Relaxed crystal structures

Cu3Ti2Ta2O12 (Pn-3), relaxed in r2SCAN+U:
{"group": "Pn-3", "origin": 2, "cell": {"a": 7.442}, "sites": [["Cu", "6d", 0.25, 0.75, 0.75], ["Ti", "4b", 0, 0, 0], ["Ta", "4c", 0.5, 0.5, 0.5], ["O", "24h", 0.561, 0.4334, 0.2486]]}

Cu3Ti2Ta2O12 (Pn-3), relaxed in r2SCANh:
{"group": "Pn-3", "origin": 2, "cell": {"a": 7.414}, "sites": [["Cu", "6d", 0.25, 0.75, 0.75], ["Ti", "4b", 0, 0, 0], ["Ta", "4c", 0.5, 0.5, 0.5], ["O", "24h", 0.5612, 0.4331, 0.2483]]}

Cu3Ti2Nb2O12 (Pn-3), relaxed in r2SCAN+U:
{"group": "Pn-3", "origin": 2, "cell": {"a": 7.442}, "sites": [["Cu", "6d", 0.25, 0.75, 0.75], ["Ti", "4b", 0, 0, 0], ["Nb", "4c", 0.5, 0.5, 0.5], ["O", "24h", 0.5613, 0.4331, 0.2484]]}

Cu3Hf2Nb2O12 (Pn-3), relaxed in r2SCAN+U:
{"group": "Pn-3", "origin": 2, "cell": {"a": 7.612}, "sites": [["Cu", "6d", 0.25, 0.75, 0.75], ["Hf", "4b", 0, 0, 0], ["Nb", "4c", 0.5, 0.5, 0.5], ["O", "24h", 0.5648, 0.429, 0.2563]]}

CuNb2O6 (Pbcn), relaxed in r2SCAN+U:
{"group": "Pbcn", "cell": {"a": 14.191, "b": 5.771, "c": 4.999}, "sites": [["Cu", "4c", 0, 0.159, 0.25], ["Nb", "8d", 0.1601, 0.32, 0.7674], ["O", "8d", 0.0973, 0.3932, 0.4443], ["O", "8d", 0.0777, 0.1283, 0.9385], ["O", "8d", 0.2545, 0.1207, 0.6007]]}

Cu2ZnTi2Ta2O12 (Pnnn), relaxed in r2SCAN+U:
{"group": "Pnnn", "origin": 2, "cell": {"a": 7.486, "b": 7.461, "c": 7.423}, "sites": [["Zn", "2b", 0.75, 0.25, 0.25], ["Cu", "2c", 0.25, 0.25, 0.75], ["Cu", "2d", 0.25, 0.75, 0.25], ["Ti", "4f", 0, 0, 0], ["Ta", "4e", 0.5, 0.5, 0.5], ["O", "8m", 0.556, 0.4356, 0.2481], ["O", "8m", 0.2489, 0.5651, 0.4382], ["O", "8m", 0.4324, 0.2488, 0.5599]]}

Cu2MgTi2Ta2O12 (Pnnn), relaxed in r2SCAN+U:
{"group": "Pnnn", "origin": 2, "cell": {"a": 7.516, "b": 7.467, "c": 7.388}, "sites": [["Mg", "2b", 0.75, 0.25, 0.25], ["Cu", "2c", 0.25, 0.25, 0.75], ["Cu", "2d", 0.25, 0.75, 0.25], ["Ti", "4f", 0, 0, 0], ["Ta", "4e", 0.5, 0.5, 0.5], ["O", "8m", 0.5535, 0.4355, 0.248], ["O", "8m", 0.2491, 0.5687, 0.4426], ["O", "8m", 0.4317, 0.2489, 0.5595]]}

Cu2ZnTi2Ta2O12 (Pnn2), relaxed in r2SCAN+U:
{"group": "Pnn2", "cell": {"a": 7.49, "b": 7.457, "c": 7.429}, "sites": [["Zn", "2b", 0, 0.5, 0.7885], ["Cu", "2a", 0, 0, 0.7507], ["Cu", "2b", 0, 0.5, 0.2456], ["Ti", "4c", 0.7475, 0.7545, 0.0073], ["Ta", "4c", 0.2436, 0.2529, 0.5056], ["O", "4c", 0.3052, 0.1859, 0.2478], ["O", "4c", 0.1934, 0.3152, 0.7515], ["O", "4c", 0.998, 0.3136, 0.4324], ["O", "4c", 0.5003, 0.1821, 0.5549], ["O", "4c", 0.1826, 0.999, 0.5602], ["O", "4c", 0.318, 0.5011, 0.4403]]}

Cu5ZnTi4Ta4O24 (P222), relaxed in r2SCAN+U:
{"group": "P222", "cell": {"a": 7.432, "b": 7.451, "c": 7.464}, "sites": [["Cu", "1a", 0, 0, 0], ["Cu", "1b", 0.5, 0, 0], ["Cu", "1c", 0, 0.5, 0], ["Cu", "1f", 0.5, 0, 0.5], ["Cu", "1g", 0, 0.5, 0.5], ["Zn", "1h", 0.5, 0.5, 0.5], ["Ti", "4u", 0.2515, 0.2506, 0.248], ["Ta", "4u", 0.249, 0.2487, 0.75], ["O", "4u", 0.0016, 0.183, 0.189], ["O", "4u", 0.1871, 0.314, 0.4989], ["O", "4u", 0.1892, 0.4988, 0.1832], ["O", "4u", 0.31, 0.0014, 0.3175], ["O", "4u", 0.3157, 0.1879, 0.0013], ["O", "4u", 0.4984, 0.314, 0.3063]]}

Cu2ZnTi2Ta2O12 (P222), relaxed in r2SCAN+U:
{"group": "P222", "cell": {"a": 7.443, "b": 7.473, "c": 7.454}, "sites": [["Cu", "1a", 0, 0, 0], ["Cu", "1b", 0.5, 0, 0], ["Cu", "1c", 0, 0.5, 0], ["Cu", "1f", 0.5, 0, 0.5], ["Zn", "1g", 0, 0.5, 0.5], ["Zn", "1h", 0.5, 0.5, 0.5], ["Ti", "4u", 0.2509, 0.2483, 0.2501], ["Ta", "4u", 0.2504, 0.249, 0.7514], ["O", "4u", 0.0015, 0.1829, 0.1893], ["O", "4u", 0.19, 0.3095, 0.4987], ["O", "4u", 0.1863, 0.499, 0.1868], ["O", "4u", 0.3111, 0.0013, 0.3166], ["O", "4u", 0.316, 0.1878, 0.0016], ["O", "4u", 0.4984, 0.3148, 0.3051]]}

Cu2ZnTi2Ta2O12 (P1), relaxed in r2SCAN+U:
{"group": "P1", "cell": {"a": 5.571, "b": 5.455, "c": 10.831, "alpha": 55.7, "beta": 55.58, "gamma": 56.19}, "sites": [["Ti", "1a", 0, 0, 0], ["Ti", "1a", -0.0178, -0.0331, 0.5281], ["Ta", "1a", 0.4731, 0.4712, 0.2761], ["Ta", "1a", 0.4911, 0.4784, 0.756], ["Zn", "1a", 0.2706, 0.2606, 0.1547], ["Cu", "1a", 0.7888, 0.7714, 0.4046], ["Cu", "1a", 0.7693, 0.774, 0.9175], ["O", "1a", 0.5927, 0.8451, 0.124], ["O", "1a", 0.6379, 0.827, 0.6112], ["O", "1a", 0.237, 0.6107, 0.4433], ["O", "1a", 0.2318, 0.5962, 0.9465], ["O", "1a", 0.8582, 0.1926, 0.3131], ["O", "1a", 0.8249, 0.1817, 0.8335], ["O", "1a", 0.3321, 0.1123, 0.37], ["O", "1a", 0.3361, 0.112, 0.8761], ["O", "1a", 0.7112, 0.3619, 0.0602], ["O", "1a", 0.7254, 0.3597, 0.5594], ["O", "1a", 0.0885, 0.7136, 0.1981], ["O", "1a", 0.0865, 0.7304, 0.7055]]}
